Relaxed point defects in TcW3Si8 (Cmcm)

Each is one defect in a periodic cell, named by the atoms that it adds and removes. Nearby atoms may have rearranged, and its site needn't be the most stable one. Unless it was free, the lattice is the bulk crystal's, which may come from another functional.

One interstitial H atom (HSi32Tc4W12), relaxed in r2SCAN with the lattice free:
49
Lattice="9.0667 0.0031 0.0009 0.0031 9.0743 -0.0007 -4.531 4.5349 7.8003" pbc="T T T"
Si -0.079 3.303 0.647
Si 2.395 5.782 0.631
Si 2.282 1.144 0.666
Si 6.809 1.141 0.665
Si 4.551 3.415 0.672
Si 6.816 5.686 0.666
Si 0.017 7.952 0.672
Si 4.558 7.959 0.679
H 1.151 4.554 1.06
W 4.546 1.162 1.963
W 2.301 3.411 1.97
W 6.801 3.42 1.965
W 0.01 5.702 1.97
Tc 4.55 5.66 1.963
W 2.269 7.956 1.964
W 6.833 7.953 1.963
Tc 0.021 10.198 1.962
Si 4.552 7.952 3.248
Si 0.007 3.403 3.264
Si 4.549 3.416 3.262
Si 2.293 5.693 3.278
Si 6.817 5.685 3.266
Si 0.018 7.952 3.261
Si 2.286 10.222 3.265
Si 6.819 10.221 3.262
Si -2.253 3.41 4.565
Si 2.285 3.414 4.571
Si 0.017 5.684 4.584
Si 4.552 5.686 4.569
Si -2.252 7.952 4.563
Si 2.287 7.953 4.565
Si 0.017 10.216 4.569
Si 4.557 10.217 4.577
Tc 4.551 3.435 5.864
W -2.263 5.681 5.861
W 2.296 5.681 5.864
W 4.549 7.936 5.871
Tc 0.016 7.972 5.863
W -2.23 10.218 5.869
W 2.275 10.219 5.861
W 0.021 12.476 5.862
Si 0.016 5.684 7.147
Si 4.554 5.655 7.141
Si -2.228 7.933 7.141
Si 2.258 7.955 7.149
Si 0.045 10.213 7.142
Si 4.538 10.241 7.13
Si -2.253 12.51 7.149
Si 2.288 12.487 7.16
